Relaxed point defects in Hf7SiO16 (Pc)

Each is one defect in a periodic cell, named by the atoms that it adds and removes. Nearby atoms may have rearranged, and its site needn't be the most stable one. Unless it was free, the lattice is the bulk crystal's, which may come from another functional.

One O vacancy (Hf28O63Si4, charge +2), loosely relaxed in r2SCAN:
95
Lattice="6.434 0 7.3687 0 10.1375 0 -8.4037 0 7.0215" pbc="T T T"
Hf -0.13 10.077 0.116
Hf -0.059 4.978 0.19
O 0.031 1.18 1.761
O -0.088 6.057 1.899
Hf 1.065 7.67 2.346
O -0.897 8.75 2.279
Si 0.868 2.623 2.399
O -0.764 3.503 2.489
O -2.353 0.979 3.175
O 1.38 4.091 3.345
O 1.312 9.385 3.371
O -2.308 6.103 3.466
Hf 3.118 5.051 3.615
Hf -0.594 0.1 3.734
Hf -0.541 5.165 3.81
O 0.573 1.801 4.025
O -3.107 3.437 3.989
O -3.154 8.631 3.957
O 0.64 6.793 4.329
O -4.328 0.946 5.16
O -4.179 5.841 5.22
O 3.027 0.965 5.34
O 3.235 5.881 5.421
O -0.474 8.977 5.361
O -0.633 4.022 5.511
Hf -3.018 7.46 5.572
Hf 4.387 7.493 5.734
Hf -6.794 2.465 5.782
Hf -3.069 2.495 5.775
Si -6.956 7.617 5.832
O -1.367 1.352 5.852
Hf 4.322 2.485 5.863
O -5.337 8.264 5.886
Hf 0.605 2.452 5.962
O -5.051 3.437 5.988
O -1.237 6.601 5.986
Si 0.45 7.567 5.964
O 2.067 8.288 6.046
O 2.35 3.436 6.106
O -6.567 6.085 6.74
O -6.581 0.744 6.797
O -2.858 9.085 6.8
O 0.88 6.055 6.918
O 4.564 9.121 6.939
Hf -4.799 9.947 6.856
O 0.831 0.749 7.023
Hf -4.82 5.198 7.049
Hf 2.63 9.954 7.074
O 4.645 3.977 7.238
Hf 2.644 5.152 7.235
O -2.732 3.903 7.287
Hf -1.114 10.045 7.337
Hf -1.022 5.035 7.363
O -7.427 8.336 7.424
O -3.607 1.408 7.54
O -3.48 6.632 7.571
O 0.01 8.316 7.606
O 3.869 1.458 7.701
O 3.95 6.643 7.739
O -7.319 3.357 7.776
O 0.077 3.361 8
O -4.878 9.246 8.747
O -4.769 4.299 8.821
O 2.562 9.173 8.928
O -0.994 1.296 8.989
O 2.731 4.227 9.013
Hf -3.885 2.544 9.125
O -1.095 5.993 9.177
Hf -3.613 7.734 9.275
O -5.794 1.886 9.447
Hf 3.918 2.619 9.35
O -1.87 8.82 9.43
O -5.564 6.738 9.492
Hf 3.822 7.635 9.5
Hf 0.118 7.676 9.521
O 1.69 1.833 9.599
Si 0.15 2.485 9.556
O 1.834 6.658 9.671
O -3.387 1.041 10.405
Hf -5.321 0.127 10.541
O 0.205 4.029 10.464
O 0.347 9.404 10.521
Hf 2.164 0.13 10.693
O -3.302 6.245 10.675
Hf 2.069 4.935 10.8
Hf -1.585 0.142 10.929
O -3.885 3.555 11.097
O -4.141 8.69 11.139
O -0.361 1.78 11.215
Hf -1.558 5.404 11.192
O -0.295 6.867 11.555
O -1.452 8.98 12.531
O -1.542 4.05 12.688
O -2.34 1.377 12.996
O -2.228 6.542 13.084

One O vacancy (Hf28O63Si4, charge +1, atomic moments summing to 0.6 μB), loosely relaxed in r2SCAN:
95
Lattice="6.434 0 7.3687 0 10.1375 0 -8.4037 0 7.0215" pbc="T T T"
Hf -0.151 10.041 0.133
Hf -0.086 5.004 0.174
O -0.068 1.209 1.74
O -0.074 6.098 1.887
Hf 1.134 7.675 2.346
O -0.893 8.761 2.252
Si 0.875 2.61 2.391
O -0.762 3.547 2.458
O -2.37 0.981 3.197
O 1.378 4.109 3.323
O 1.318 9.407 3.359
O -2.297 6.101 3.467
Hf -0.594 0.085 3.723
Hf -0.501 5.178 3.79
O 0.461 1.826 4.048
O -3.08 3.419 3.992
O -3.152 8.621 3.956
O 0.622 6.837 4.32
O -4.37 0.92 5.167
O 3.011 0.911 5.321
O -4.166 5.815 5.268
O 3.231 5.832 5.382
O -0.471 9.011 5.381
O -0.573 4.082 5.503
Hf -3.044 7.464 5.59
Hf 4.352 7.478 5.706
Hf -6.809 2.483 5.824
Hf -3.126 2.464 5.778
O -1.401 1.373 5.919
Hf 4.288 2.435 5.877
O -5.357 8.26 5.883
Hf 0.558 2.453 5.977
O -5.06 3.442 5.99
O -1.239 6.651 6.011
Si 0.436 7.57 5.971
O 2.064 8.258 6.045
O 2.336 3.395 6.09
O -6.569 6.068 6.735
O -6.612 0.737 6.813
O -2.879 9.101 6.804
O 0.892 6.059 6.91
O 4.54 9.095 6.942
Hf -4.829 9.952 6.879
O 0.806 0.752 7.068
Hf -4.836 5.181 7.11
Hf 2.598 9.934 7.055
O -2.658 3.866 7.232
O 4.641 3.95 7.222
Hf 2.635 5.113 7.209
Hf -1.005 5.054 7.372
O -7.423 8.328 7.425
Hf -1.13 10.026 7.36
O -3.664 1.446 7.591
O -3.475 6.617 7.587
O 0.028 8.328 7.621
O 3.81 1.436 7.712
O 3.929 6.607 7.734
O -7.326 3.381 7.76
O 0.132 3.411 7.997
O -4.928 9.18 8.743
O -4.61 4.161 8.818
O 2.549 9.161 8.93
O -1.124 1.449 8.973
O 2.766 4.224 9.014
Hf -3.278 2.674 9.15
O -1.059 6.079 9.132
Hf -3.592 7.728 9.305
Hf 3.952 2.613 9.35
O -5.547 6.623 9.422
O -1.873 8.877 9.404
O -5.972 1.858 9.483
Hf 3.835 7.629 9.485
Hf 0.146 7.688 9.546
O 1.63 1.833 9.625
Si 0.115 2.563 9.585
O 1.855 6.669 9.697
Hf -5.317 0.249 10.431
O -3.363 1.031 10.384
O 0.288 4.078 10.477
O 0.32 9.456 10.514
Hf -5.228 4.941 10.598
Hf 2.163 0.14 10.678
O -3.289 6.212 10.66
Hf 2.135 4.951 10.82
Hf -1.594 0.152 10.978
O -3.874 3.487 11.147
Hf -1.55 5.291 11.09
O -4.157 8.663 11.118
O -0.412 1.831 11.223
O -0.329 6.846 11.531
O -1.46 8.977 12.536
O -1.524 4.071 12.693
O -2.362 1.348 13.003
O -2.241 6.582 13.117
Si -0.554 7.579 13.183

One Hf vacancy (Hf27O64Si4, charge -4), loosely relaxed in r2SCAN:
95
Lattice="6.434 0 7.3687 0 10.1375 0 -8.4037 0 7.0215" pbc="T T T"
Hf -0.054 10.062 0.051
Hf -0.067 4.888 0.24
O 0.002 1.11 1.716
O -0.029 6.038 1.924
Si 0.861 2.56 2.355
O -0.762 3.467 2.419
Hf 1.101 7.654 2.428
O -0.93 8.669 2.391
O -2.382 1.062 3.192
O 1.333 4.072 3.233
O -2.268 6.121 3.447
O 1.286 9.408 3.413
Hf 3.058 0.3 3.535
Hf -0.677 0.067 3.771
Hf 3.104 4.845 3.782
Hf -0.539 5.08 3.798
O 0.437 1.792 3.962
O -3.031 3.524 3.957
O -3.153 8.675 4.006
O 0.593 6.72 4.391
O -4.367 0.899 5.134
O -4.108 5.944 5.237
O 2.614 1.022 5.311
O 3.357 6.034 5.371
O -0.61 8.829 5.392
O -0.48 3.937 5.477
Hf -2.893 7.499 5.632
Hf -3.071 2.411 5.654
O 2.338 3.742 5.676
Hf 4.61 7.546 5.726
O -1.383 1.245 5.797
Hf -6.855 2.453 5.752
O -5.057 3.438 5.84
Hf 0.894 2.362 5.86
O -5.445 8.284 5.878
O -1.24 6.473 6.093
Si 0.43 7.473 6.059
O 1.931 8.297 6.103
O -6.451 6.052 6.816
O -2.875 9.121 6.847
O -6.509 0.772 6.857
Hf -4.811 9.905 6.873
O 0.8 0.679 7.035
O -2.753 3.977 7.007
Hf -4.726 5.134 7.012
O 0.921 5.98 6.968
O 4.587 9.192 6.954
Hf 2.671 9.995 7.007
Hf 2.796 5.114 7.109
Hf -0.896 4.82 7.407
Hf -1.06 9.999 7.359
O -3.646 1.506 7.501
O 4.596 4.096 7.462
O -7.388 8.344 7.515
O -3.58 6.723 7.624
O -7.321 3.247 7.726
O 3.851 6.78 7.724
O -0.056 8.239 7.703
O 3.597 1.458 7.811
O 0.319 3.223 7.848
O -4.756 4.269 8.805
O -4.937 9.242 8.781
O 2.552 9.215 8.924
O -0.947 1.128 8.955
O 2.63 4.347 8.995
Hf -3.498 2.709 9.109
O -1.108 6.006 9.076
Hf 3.846 2.718 9.219
O -1.621 3.492 9.33
Hf -3.685 7.734 9.39
O -5.878 1.93 9.496
Si -0.01 2.557 9.519
Hf 3.753 7.655 9.512
O -1.925 8.793 9.517
O 1.58 1.887 9.68
O -5.553 6.68 9.724
Hf -0.035 7.636 9.699
O 1.784 6.781 9.823
O -3.393 1.098 10.316
O 0.349 4.095 10.453
Hf 2.134 0.175 10.605
O 0.302 9.429 10.627
Hf 2.078 5.006 10.839
O -3.542 3.885 10.933
Hf -1.693 4.968 10.898
O -3.077 6.491 10.852
Hf -1.65 0.195 11
O -0.467 1.892 11.147
O -4.165 8.834 11.214
O -0.407 6.668 11.583
O -1.566 8.801 12.535
O -1.442 4.134 12.725
O -2.121 1.16 12.863
Si -0.574 7.453 13.216
O -2.184 6.594 13.44

One Hf vacancy (Hf27O64Si4, charge -3, atomic moments summing to 0.9 μB), loosely relaxed in r2SCAN:
95
Lattice="6.434 0 7.3687 0 10.1375 0 -8.4037 0 7.0215" pbc="T T T"
Hf -0.004 10.054 0.06
Hf -0.049 4.869 0.255
O -0.023 1.13 1.71
O -0.035 6.028 1.936
Si 0.881 2.567 2.374
Hf 1.091 7.653 2.445
O -0.926 8.681 2.401
O -0.742 3.47 2.465
O -2.39 1.067 3.089
O 1.352 4.077 3.249
O 1.279 9.409 3.444
Hf 3.059 0.298 3.535
O -2.245 6.166 3.499
Hf -0.692 0.091 3.794
Hf 3.122 4.875 3.793
Hf -0.519 5.078 3.838
O -3.047 3.539 3.936
O 0.484 1.778 3.991
O -3.157 8.704 4.005
O 0.625 6.694 4.399
O -4.398 0.918 5.123
O -4.088 5.971 5.248
O 2.707 1.019 5.352
O 3.417 6.084 5.381
O -0.693 8.734 5.373
O -0.44 3.887 5.491
Hf -2.819 7.49 5.612
O -1.49 1.144 5.702
Hf -6.826 2.448 5.745
Hf -3.087 2.417 5.66
O 2.412 3.792 5.661
Hf 4.691 7.597 5.73
O -5.045 3.461 5.834
Hf 1.008 2.386 5.88
O -5.487 8.292 5.872
O -1.203 6.398 6.086
Si 0.387 7.419 6.06
O 1.873 8.272 6.09
O -6.442 6.036 6.828
O -2.9 9.096 6.839
O 0.723 0.617 6.894
O -6.497 0.78 6.883
Hf -4.812 9.887 6.864
O -2.741 3.971 7.005
Hf -4.701 5.152 7.022
O 0.947 5.959 6.984
O 4.56 9.316 6.951
Hf 2.564 9.884 6.96
Hf 2.839 5.162 7.104
Hf -1.108 9.985 7.339
Hf -0.878 4.779 7.423
O -3.628 1.499 7.495
O 4.595 4.024 7.526
O -7.398 8.326 7.523
O -3.538 6.725 7.623
O -7.309 3.242 7.736
O 3.904 6.823 7.72
O -0.085 8.217 7.691
O 2.987 1.724 7.808
O 0.342 3.186 7.845
O -4.753 4.28 8.809
O -4.942 9.252 8.783
O -0.924 1.107 8.934
O 2.583 9.242 8.903
O 2.647 4.447 9.025
Hf -3.519 2.707 9.111
O -1.093 5.977 9.076
Hf 3.838 2.838 9.304
O -1.616 3.461 9.322
Hf -3.691 7.733 9.387
O -5.861 1.931 9.495
Si -0.029 2.552 9.496
Hf 3.775 7.658 9.529
O -1.926 8.798 9.506
O 1.607 1.888 9.646
O -5.548 6.695 9.721
Hf -0.058 7.623 9.691
O 1.789 6.824 9.834
O -3.382 1.097 10.312
O 0.354 4.077 10.438
Hf 2.138 0.138 10.628
O 0.301 9.415 10.621
O -3.046 6.505 10.845
O -3.532 3.898 10.93
Hf -1.691 4.954 10.9
Hf 2.031 5.052 10.865
Hf -1.644 0.196 10.99
O -0.417 1.87 11.125
O -4.162 8.842 11.211
O -0.38 6.63 11.584
O -1.612 8.752 12.53
O -1.443 4.106 12.73
O -2.082 1.146 12.855
Si -0.567 7.418 13.214
O -2.16 6.555 13.439

One Si vacancy (Hf28O64Si3, charge -4), loosely relaxed in r2SCAN:
95
Lattice="6.434 0 7.3687 0 10.1375 0 -8.4037 0 7.0215" pbc="T T T"
Hf 0.023 4.989 0.245
Hf -0.149 10.093 0.241
O -0.588 1.121 1.776
O -0.167 6.249 1.857
Hf -2.218 2.568 2.01
O -0.762 3.887 2.071
Hf -2.563 7.657 2.215
Hf 1.094 7.682 2.431
O -0.904 8.755 2.366
O 1.324 9.458 3.313
O -2.463 1.112 3.49
O 1.374 4.449 3.563
O -2.322 6.187 3.584
Hf -0.481 5.071 3.698
Hf -0.553 0.203 3.782
O -2.744 3.555 3.937
O -3.254 8.612 3.981
O 0.66 1.66 4.206
O 0.483 6.906 4.35
O -4.47 0.836 5.174
O -4.322 5.802 5.202
O 3.083 0.903 5.361
O 3.263 5.893 5.422
O -0.49 9.026 5.409
O -0.522 4.073 5.49
Hf -3.092 2.33 5.566
O -4.984 3.331 5.639
Hf -3.15 7.393 5.587
Hf -6.845 2.49 5.805
Hf 4.388 7.5 5.801
O -1.332 1.345 5.856
Hf 4.274 2.505 5.942
O -5.39 8.305 5.881
Hf 0.633 2.455 5.972
Si 0.372 7.563 5.984
O 2.348 3.458 6.121
O -1.327 6.67 6.132
O 2.016 8.303 6.052
O -6.545 6.159 6.742
O -2.908 9.032 6.806
O -6.614 0.805 6.914
O -2.796 3.912 6.906
O 0.864 6.055 6.899
Hf -4.955 4.925 6.993
O 4.569 9.195 6.96
Hf -4.854 9.946 6.957
O 0.821 0.736 7.052
O 4.673 4.136 7.061
Hf 2.589 9.962 7.063
Hf 2.641 5.158 7.244
Hf -1.097 4.937 7.303
Hf -1.152 10.011 7.309
O -6.805 3.756 7.425
O -3.45 1.363 7.452
O -3.677 6.544 7.549
O -7.372 8.418 7.509
O 0.032 8.335 7.649
O 3.597 1.59 7.744
O 3.797 6.752 7.773
O 0.088 3.343 7.947
O -4.509 4.24 8.835
O -4.833 9.122 8.782
O -1.024 1.148 8.943
O 2.863 4.156 8.973
O -1.101 6.053 9.021
O 2.646 9.236 8.951
Hf -3.535 2.474 9.164
O -5.347 1.657 9.296
Hf -3.614 7.573 9.284
O -1.882 8.708 9.442
Hf 0.106 7.589 9.543
Si -0.123 2.588 9.578
O -1.742 3.481 9.63
O -5.565 6.702 9.581
O 1.438 1.831 9.716
O 1.84 6.609 9.68
Hf -5.255 0.176 10.5
O -3.248 0.933 10.516
O 0.407 4.104 10.468
O 0.364 9.336 10.512
Hf 2.096 0.185 10.631
Hf -5.206 4.95 10.644
O -3.23 6.111 10.674
Hf 2.234 4.891 10.778
Hf -1.531 0.027 10.889
Hf -1.494 5.11 10.924
O -0.533 1.801 11.241
O -4.028 3.378 11.175
O -4.118 8.592 11.155
O -0.441 6.819 11.512
O -1.566 4.099 12.611
O -1.437 9.017 12.556
Si -0.589 7.593 13.218
O -2.373 1.51 13.268
O -2.249 6.72 13.329

One Si vacancy (Hf28O64Si3, charge -3, atomic moments summing to 0.9 μB), loosely relaxed in r2SCAN:
95
Lattice="6.434 0 7.3687 0 10.1375 0 -8.4037 0 7.0215" pbc="T T T"
Hf 0.036 4.979 0.232
Hf -0.139 10.106 0.209
O -0.59 1.089 1.774
O -0.229 6.228 1.868
Hf -2.203 2.545 1.98
O -0.691 3.825 2.067
Hf -2.576 7.668 2.211
Hf 1.068 7.668 2.365
O -0.902 8.73 2.392
O 1.326 9.421 3.312
O -2.465 1.147 3.494
O 1.308 4.683 3.628
O -2.336 6.229 3.621
Hf -0.684 4.991 3.693
Hf -0.544 0.198 3.783
O -2.628 3.622 3.943
O -3.248 8.637 3.986
O 0.65 1.687 4.192
O 0.451 6.832 4.388
O -4.469 0.86 5.172
O -4.33 5.841 5.194
O 3.068 0.889 5.355
O 3.286 5.878 5.44
O -0.46 8.95 5.378
O -4.958 3.375 5.535
O -0.518 4.059 5.516
Hf -3.067 2.328 5.556
Hf -3.142 7.412 5.59
O -1.328 1.296 5.847
Hf -6.818 2.491 5.77
Hf 4.395 7.503 5.812
Hf 4.27 2.489 5.923
O -5.387 8.318 5.886
Hf 0.635 2.44 5.988
O 2.348 3.449 6.115
Si 0.382 7.535 6.066
O 2.027 8.267 6.055
O -1.319 6.659 6.165
O -6.544 6.168 6.755
O -2.896 9.046 6.81
O -6.61 0.813 6.892
O -2.815 3.928 6.892
O 0.875 6.033 6.924
Hf -4.942 4.929 6.966
O 4.569 9.189 6.972
Hf -4.846 9.966 6.956
O 0.816 0.712 7.054
O 4.682 4.098 7.088
Hf 2.585 9.944 7.06
Hf -1.107 4.919 7.337
Hf 2.656 5.133 7.264
Hf -1.142 10.002 7.342
O -3.453 1.399 7.436
O -6.772 3.753 7.393
O -3.679 6.543 7.55
O -7.377 8.421 7.499
O 3.6 1.571 7.728
O 0.051 8.329 7.669
O 3.787 6.747 7.779
O 0.095 3.326 7.946
O -4.55 4.247 8.835
O -4.807 9.132 8.772
O -1.031 1.149 8.939
O 2.888 4.155 9.005
O -1.108 6.08 9.031
O 2.632 9.231 8.955
Hf -3.559 2.483 9.166
O -5.357 1.635 9.281
Hf -3.596 7.589 9.266
O -1.871 8.733 9.424
Si -0.128 2.587 9.57
O -1.758 3.505 9.592
O -5.568 6.744 9.595
Hf 0.127 7.589 9.573
O 1.442 1.844 9.721
O 1.842 6.585 9.71
O 0.387 4.111 10.447
Hf -5.254 0.153 10.49
O -3.258 0.956 10.526
O 0.36 9.347 10.523
Hf 2.091 0.193 10.635
Hf -5.157 5.005 10.646
O -3.244 6.098 10.653
Hf 2.21 4.862 10.812
Hf -1.544 0.031 10.893
Hf -1.493 5.111 10.919
O -0.545 1.813 11.215
O -4.054 3.392 11.166
O -4.085 8.596 11.157
O -0.443 6.821 11.518
O -1.569 4.093 12.603
O -1.441 9.012 12.556
O -2.365 1.513 13.243
Si -0.58 7.596 13.21
O -2.251 6.706 13.328

One interstitial O atom (Hf28O65Si4, charge -2), loosely relaxed in r2SCAN:
97
Lattice="6.434 0 7.3687 0 10.1375 0 -8.4037 0 7.0215" pbc="T T T"
Hf -0.142 9.965 0.177
O -0.166 1.324 1.748
O 0.106 6.149 1.87
O -0.902 8.891 2.115
Si 0.833 2.737 2.383
Hf 1.446 7.653 2.388
O -0.746 3.611 2.578
O -2.415 0.971 3.163
O 1.422 4.198 3.341
O -2.235 6.113 3.34
O 1.316 9.489 3.268
Hf -0.581 0.155 3.671
O 3.126 7.321 3.714
Hf -0.445 5.276 3.8
O -3.172 8.587 3.868
O -3.092 3.369 3.973
O 0.453 1.876 4.088
O 0.671 6.916 4.272
O -4.432 0.83 5.134
O -4.1 5.807 5.227
O 3.081 0.871 5.289
O -0.442 9.042 5.297
O -0.613 4.159 5.487
O 3.444 5.598 5.477
Hf -3.053 7.511 5.537
Hf 4.2 7.527 5.547
Hf -3.257 2.428 5.763
Hf -6.982 2.497 5.844
O -1.2 6.688 5.849
O -1.476 1.405 5.937
Hf 4.266 2.51 5.891
Si 0.453 7.59 5.909
O -5.255 8.158 5.913
O -5.17 3.397 6.006
O 2.125 8.242 6.026
Hf 0.455 2.528 6.067
O 2.279 3.345 6.236
O -6.631 5.97 6.446
O 0.902 6.07 6.814
O -2.912 9.114 6.752
O -6.637 0.785 6.906
O 4.519 9.059 6.92
Hf -4.896 9.93 6.874
O 0.788 0.739 6.992
Hf 2.598 9.989 7.031
O -2.755 3.847 7.141
Hf -4.827 5.209 7.093
Hf -1.173 5.147 7.317
Hf 2.619 5.118 7.251
O 4.661 3.855 7.382
O -7.318 8.282 7.437
Hf -1.146 10.017 7.352
Hf 6.243 5.199 7.457
O 0.063 8.324 7.514
O -3.766 1.404 7.567
O -3.153 6.47 7.55
O 3.68 1.428 7.743
O 4.116 6.494 7.747
O -7.426 3.488 7.768
O 0.004 3.439 7.965
O -5.433 6.416 8.686
O -4.68 4.096 8.764
O -4.945 9.148 8.787
O -1.138 1.262 8.913
O 2.473 9.132 8.883
O 2.752 4.131 8.997
Hf -3.361 2.673 9.13
O -0.854 6.055 9.084
O -1.819 8.791 9.207
Hf 4.061 2.632 9.318
Hf -3.621 7.637 9.321
Hf 0.256 7.687 9.442
Hf 3.888 7.682 9.409
O -6.047 1.892 9.452
O 1.948 6.603 9.512
Si -0.177 2.624 9.642
O 1.377 1.834 9.665
O -1.714 3.58 9.769
O -3.393 1.038 10.315
Hf -5.335 0.362 10.381
O -3.171 5.979 10.422
Hf -5.169 5.09 10.5
O 0.303 9.415 10.473
Hf 2.073 0.226 10.584
O 0.411 4.106 10.624
Hf 2.214 4.946 10.774
Hf -1.694 10.099 10.864
Hf -1.405 5.256 11.045
O -4.144 3.394 11.107
O -3.439 8.8 11.144
O -0.61 1.786 11.273
O -0.283 6.948 11.427
O -1.259 9.091 12.622
O -1.753 4.058 12.656
O -2.281 6.71 12.981
Si -0.521 7.58 13.115
O -2.466 1.369 13.179

One interstitial O atom (Hf28O65Si4, charge -1, atomic moments summing to 0.9 μB), loosely relaxed in r2SCAN:
97
Lattice="6.434 0 7.3687 0 10.1375 0 -8.4037 0 7.0215" pbc="T T T"
Hf -0.135 5.122 0.14
Hf -0.153 9.975 0.227
O -0.243 1.361 1.725
O 0.088 6.173 1.889
O -1.014 8.938 2.07
Si 0.813 2.694 2.387
Hf 1.453 7.646 2.374
O -0.758 3.669 2.517
O 1.19 9.507 3.121
O -2.458 1.003 3.156
O 1.402 4.134 3.341
O -2.251 6.16 3.389
Hf -0.66 0.13 3.667
Hf -0.448 5.296 3.801
O -3.08 3.386 3.948
O -3.18 8.625 3.862
O 0.392 1.86 4.048
O 0.772 6.889 4.276
O -4.484 0.894 5.101
O 3.042 0.804 5.266
O -4.117 5.782 5.258
O -0.425 9.018 5.274
O 3.307 5.703 5.372
O -0.595 4.15 5.464
Hf -3.043 7.475 5.485
Hf 4.241 7.515 5.625
Hf -3.25 2.453 5.739
Hf -6.928 2.483 5.849
O -1.185 6.659 5.832
O -1.478 1.403 5.891
Hf 4.24 2.398 5.926
Si 0.464 7.576 5.922
O -5.288 8.159 5.878
Hf 0.45 2.506 6.008
O -5.147 3.418 6.022
O 2.278 3.342 6.148
O 2.098 8.215 6.088
O -6.568 5.996 6.608
O -2.898 9.123 6.633
Hf -4.874 9.916 6.815
O -6.64 0.753 6.899
O 0.885 6.052 6.855
O 4.507 9.09 6.911
O 0.752 0.744 6.993
Hf 2.54 9.961 7.03
O -2.74 3.892 7.094
Hf 2.612 5.089 7.2
Hf -4.787 5.195 7.162
O 4.649 3.876 7.294
Hf -1.13 5.115 7.318
Hf -1.179 10.005 7.312
O -3.712 1.386 7.526
O -7.329 8.292 7.463
O 0.029 8.315 7.511
O -3.242 6.548 7.571
O 3.639 1.432 7.735
O 4.029 6.523 7.711
O -7.394 3.45 7.773
O 0.029 3.451 7.937
O -4.868 9.138 8.684
O -4.61 4.004 8.772
O -1.194 1.324 8.91
O 2.421 9.125 8.882
O 2.766 4.172 8.98
O -5.406 6.371 9.025
Hf -3.296 2.541 9.135
O -0.959 6.114 9.085
O -1.837 8.888 9.131
Hf 4.051 2.649 9.316
Hf -3.536 7.663 9.356
Hf 0.241 7.686 9.435
Hf 3.837 7.683 9.403
O -6.086 1.828 9.464
O 1.358 1.843 9.633
Si -0.163 2.669 9.611
O 1.913 6.621 9.573
O -1.718 3.613 9.727
O -3.434 0.884 10.3
Hf -5.407 0.237 10.359
Hf -5.146 4.855 10.546
O -3.259 6.01 10.543
O 0.29 9.408 10.472
Hf 2.062 0.245 10.57
O 0.408 4.119 10.576
Hf -1.623 0.034 10.826
Hf 2.2 4.951 10.787
O -5.077 8.106 10.828
Hf -1.441 5.246 11.032
O -4.057 3.279 11.13
O -0.608 1.822 11.259
O -2.972 8.614 11.331
O -0.301 6.894 11.466
O -1.247 9.078 12.632
O -1.631 4.095 12.682
O -2.234 6.69 13.097
O -2.447 1.359 13.178
Si -0.519 7.523 13.156

One interstitial O atom (Hf28O65Si4, charge -3, atomic moments summing to 0.7 μB), loosely relaxed in r2SCAN:
97
Lattice="6.434 0 7.3687 0 10.1375 0 -8.4037 0 7.0215" pbc="T T T"
Hf -0.124 9.916 0.156
O -0.11 1.227 1.726
O 0.045 6.115 1.788
O -0.895 8.837 2.092
Si 0.827 2.64 2.349
Hf 1.441 7.548 2.432
O -0.766 3.513 2.539
O -2.395 0.974 3.149
O 1.407 4.051 3.288
O 1.323 9.443 3.289
O -2.179 6.063 3.352
Hf -0.572 0.089 3.629
Hf -0.291 5.229 3.688
O 3.142 7.377 3.711
O -3.102 8.607 3.89
O -3.114 3.35 3.974
O 0.427 1.812 4.088
O 0.547 6.991 4.337
O -4.41 0.831 5.14
O -4.071 5.835 5.235
O 3.08 0.85 5.297
O 3.388 5.609 5.435
O -0.456 9.125 5.356
O -0.566 4.238 5.471
Hf -3.04 7.547 5.569
Hf 4.177 7.525 5.556
Hf -3.272 2.449 5.785
Hf 4.251 2.486 5.861
Si 0.426 7.636 5.947
O -5.234 8.166 5.916
O -1.487 1.481 6.01
Hf 0.426 2.538 6.036
O -5.178 3.417 5.982
O -1.21 6.811 6.007
O 2.114 8.264 6.02
O 2.264 3.329 6.217
O -6.62 5.949 6.425
O -2.905 9.156 6.774
O -6.629 0.772 6.868
O 0.902 6.11 6.863
O 4.521 9.077 6.898
Hf -4.886 9.944 6.894
O 0.802 0.785 7.008
O -2.773 3.905 7.119
Hf -4.797 5.225 7.09
Hf 2.584 9.982 7.053
Hf 2.598 5.104 7.206
O 4.63 3.871 7.343
Hf -1.169 5.177 7.318
Hf 6.257 5.146 7.407
O -7.302 8.247 7.428
Hf -1.127 10.047 7.364
O -3.792 1.448 7.583
O -3.135 6.478 7.57
O 0.127 8.395 7.559
O 3.676 1.435 7.74
O -7.448 3.426 7.731
O 4.018 6.537 7.712
O 0.002 3.446 7.965
O -5.377 6.475 8.63
O -4.726 4.099 8.744
O -4.892 9.174 8.783
O -1.11 1.259 8.934
O 2.503 9.128 8.908
O 2.735 4.183 8.997
O -0.852 6.074 9.095
Hf -3.413 2.687 9.179
O -1.797 8.801 9.216
Hf 3.989 2.643 9.312
Hf -3.611 7.641 9.327
O -6.036 1.818 9.431
Hf 3.901 7.62 9.441
Hf 0.265 7.704 9.469
Si -0.17 2.635 9.633
O 1.951 6.643 9.626
O 1.411 1.847 9.669
O -1.731 3.579 9.763
O -3.388 1.034 10.333
Hf -5.339 0.302 10.396
Hf -5.252 5.166 10.439
O -3.194 5.958 10.411
O 0.326 9.425 10.503
Hf 2.104 0.226 10.592
O 0.407 4.114 10.611
Hf 2.218 4.95 10.806
Hf -1.689 10.103 10.872
Hf -1.42 5.268 11.036
O -4.203 3.381 11.095
O -3.412 8.796 11.156
O -0.591 1.792 11.262
O -0.292 6.953 11.443
O -1.755 4.031 12.622
O -1.253 9.074 12.624
O -2.309 6.671 12.97
Si -0.502 7.573 13.13
O -2.463 1.354 13.159
Hf -0.541 2.479 13.195
